Relaxed structures from a DFT study of a regular Hf-O bond near the interface of amorphous HfO2 on amorphous In2O3

They can include metastable forms and reference structures, such as a clean host or a free molecule. Learned potentials proposed many of the starting structures, and made any amorphous part.

A reaction's end (FHHf40In52O158), relaxed in HSE06:
252
Lattice="11 0 0 0 11 0 0 0 26.2338" pbc="T T T"
O 10.849 9.504 0.004
Hf 7.746 8.093 0.222
Hf 5.668 5.445 0.347
O 9.541 7.156 0.272
O 5.781 9.434 0.335
O 0.041 4.547 0.391
In 1.845 5.674 0.449
O 3.953 6.385 0.505
In 9.827 0.257 0.637
O 1.016 0.837 0.627
O 7.718 0.897 0.759
O 2.74 3.668 1.002
O 2.708 9.673 1.116
In 4.183 8.265 1.309
In 5.728 0.323 1.436
In 0.775 2.912 1.444
O 3.784 1.265 1.635
O 6.633 7.016 1.592
O 8.64 9.343 1.669
O 9.903 1.986 1.934
In 10.753 8.29 1.867
O 1.532 7.164 2
In 7.931 2.835 2.06
O 5.611 4.564 2.132
In 2.098 0.151 2.457
O 6.115 1.994 2.672
In 4.212 3.059 2.72
O 0.999 4.704 2.92
O 8.292 4.656 3.091
O 0.238 10.1 3.061
O 1.356 1.94 3.318
O 4.232 7.567 3.306
O 5.661 10.205 3.301
In 6.578 5.904 3.436
In 7.512 9.223 3.354
In 10.178 5.323 3.635
In 2.381 6.422 3.729
O 10.07 7.423 3.719
In 10.294 1.47 3.962
O 8.26 1.987 4.129
O 3.5 4.521 4.165
O 7.208 7.571 4.446
O 2.687 10.559 4.521
In 6.347 0.957 4.603
O 4.353 2.029 4.672
In 1.596 3.601 4.668
O 10.446 3.427 4.842
In 4.238 9.056 4.805
In 0.805 9.56 5.017
O 7.903 10.428 4.978
O 2.257 8.016 5.229
O 6.409 5.027 5.407
In 8.28 3.603 5.488
O 1.278 5.585 5.545
In 8.973 7.517 5.622
O 10.726 0.444 5.689
O 9.224 5.494 5.665
In 4.799 3.739 5.822
In 3.213 0.876 6.141
O 6.692 2.416 6.228
O 5.104 10.733 6.189
O 1.836 2.526 6.424
O 10.379 8.876 6.449
O 4.649 7.959 6.598
In 9.015 10.53 6.676
In 2.61 6.722 6.94
In 10.765 4.908 6.964
In 6.02 6.368 7.124
O 4.179 5.246 7.202
O 7.603 7.867 7.162
In 0.344 1.573 7.526
O 4.219 2.372 7.471
O 9.664 3.099 7.459
O 1.907 10.9 7.631
In 6.01 1.381 7.87
In 5.718 9.363 7.858
O 1.564 4.988 8.104
O 7.417 10.77 8.082
O 10.061 6.39 8.292
O 10.145 0.087 8.39
O 1.676 7.675 8.515
In 2.977 3.617 8.559
O 7.279 5.172 8.581
In 0.416 9.294 8.572
O 4.722 10.978 9.022
In 8.278 7.165 9.054
O 5.961 7.709 9.107
In 8.743 3.51 9.339
O 1.526 2.157 9.354
In 2.687 0.355 9.619
O 6.63 2.394 9.589
In 0.686 6.048 9.647
O 9.583 8.859 9.675
In 8.631 10.794 9.993
O 4.087 4.248 10.14
O 10.478 4.351 10.051
In 6.072 4.489 10.159
O 1.398 9.957 10.417
O 9.332 1.781 10.604
In 5.584 0.878 10.853
O 6.683 10.062 10.883
In 0.397 2.834 11.084
O 7.935 7.292 11.158
In 5.734 8.006 11.17
O 3.616 1.177 11.343
O 7.868 4.256 11.266
O 0.482 7.126 11.379
O 3.634 7.454 11.353
O 1.736 4.691 11.513
O 5.776 5.895 11.725
In 9.702 8.24 11.764
In 1.989 8.577 11.843
In 3.699 5.399 11.949
O 9.037 10.254 12.094
In 8.344 2.594 12.401
O 6.725 1.28 12.488
O 0.971 1.544 12.712
In 7.697 5.821 12.73
In 0.254 5.445 12.832
O 10.281 3.633 12.858
In 3.051 2.247 13.084
O 4.495 3.698 13.108
O 5.883 8.721 13.211
O 0.182 8.977 13.24
In 7.184 10.374 13.162
O 9.541 6.733 13.331
In 10.547 10.953 13.312
O 2.992 9.108 13.566
O 9.3 1.54 13.976
O 7.277 3.562 14.108
O 4.013 6.068 14.145
O 1.671 3.842 14.208
Hf 0.173 2.6 14.612
O 6.808 6.056 14.59
O 0.849 6.362 14.589
Hf 4.384 8.14 14.631
O 3.579 1.088 14.686
Hf 5.45 4.364 14.777
H 6.704 8.395 14.778
O 8.87 9.214 14.858
Hf 10.505 7.893 15.004
O 6.992 0.363 15.138
O 0.497 0.498 15.111
In 2.261 10.427 15.058
Hf 2.46 5.479 15.487
Hf 7.99 2.261 15.55
O 9.743 3.63 15.618
O 6.299 8.412 15.668
O 1.137 8.734 15.784
O 4.152 9.829 15.78
O 3.66 3.887 15.93
Hf 4.991 0.665 16.166
O 5.966 2.658 16.184
O 9.285 6.463 16.215
O 3.252 7.263 16.221
Hf 7.279 6.794 16.501
O 9.203 0.965 16.581
O 0.957 2.386 16.593
Hf 8.231 10.188 16.558
O 5.765 5.387 16.693
O 10.205 9.743 17.221
Hf 9.467 4.689 17.282
O 1.727 5.023 17.31
Hf 0.116 0.676 17.432
O 8.072 3.239 17.432
Hf 2.157 8.383 17.547
O 6.293 10.729 17.487
Hf 2.626 3.094 17.606
O 1.809 10.443 17.583
O 3.774 1.172 17.652
O 7.948 8.404 17.657
Hf 6.29 4.013 17.978
O 0.455 7.355 18.055
O 7.734 5.594 18.235
F 4.089 8.956 18.191
O 4.446 3.506 18.521
O 10.646 4.382 18.794
Hf 9.931 8.598 18.908
O 8.402 10.385 18.877
O 1.535 1.597 18.978
O 10.118 1.517 19.067
Hf 6.554 9.586 19.074
O 2.977 6.706 19.213
O 5.95 7.694 19.203
Hf 1.204 5.802 19.341
Hf 2.89 0.091 19.367
O 2.201 3.887 19.592
O 2.226 9.132 19.694
O 8.868 7.305 19.969
Hf 0.274 2.888 20.148
O 6.146 4.437 20.099
O 10.51 9.948 20.25
O 4.806 10.174 20.174
Hf 7.072 6.388 20.319
Hf 4.017 8.003 20.296
Hf 8.94 0.58 20.444
Hf 4.168 3.546 20.505
O 0.337 7.382 20.533
O 3.926 1.565 20.57
O 7.176 1.745 20.628
O 7.173 10.183 21.063
O 0.329 4.876 21.155
O 8.476 5.085 21.257
O 1.888 10.938 21.327
O 9.601 2.457 21.35
O 5.363 6.899 21.431
Hf 5.64 0.648 21.584
Hf 0.988 9.101 21.551
Hf 7.438 3.474 21.816
Hf 9.88 6.534 21.828
O 3.224 4.63 21.926
O 1.127 2.471 22.021
O 2.836 8.05 21.971
O 7.783 7.501 22.108
O 5.367 2.796 22.192
O 9.296 0.119 22.406
O 10.024 8.516 22.594
O 4.219 10.998 22.824
Hf 8.073 9.523 22.884
Hf 2.406 1.057 22.958
Hf 1.324 4.442 22.981
O 6.393 4.878 23.016
O 0.739 6.491 23.084
Hf 10.196 1.789 23.315
Hf 6.296 6.891 23.362
O 6.757 0.35 23.521
O 8.182 2.816 23.535
Hf 4.426 4.368 23.589
O 6.144 8.902 23.648
O 1.189 9.087 23.733
O 3.006 2.821 23.864
O 9.386 6.252 23.937
O 4.452 6.416 23.911
Hf 2.586 7.331 23.913
O 0.767 0.65 23.976
O 10.758 3.657 23.977
O 2.463 5.224 24.49
Hf 10.483 7.9 24.626
Hf 5.001 10.318 24.586
O 8.587 8.99 24.789
O 3.511 8.907 24.924
O 3.12 0.433 24.969
O 9.316 1.149 25.045
Hf 7.404 1.797 25.117
In 9.452 4.728 25.337
O 6.856 6.578 25.338
O 5.059 3.863 25.466
Hf 1.74 10.077 25.548
O 5.486 1.109 25.637
O 1.275 7.401 25.551
In 3.586 2.255 25.912
O 7.851 3.639 26.217
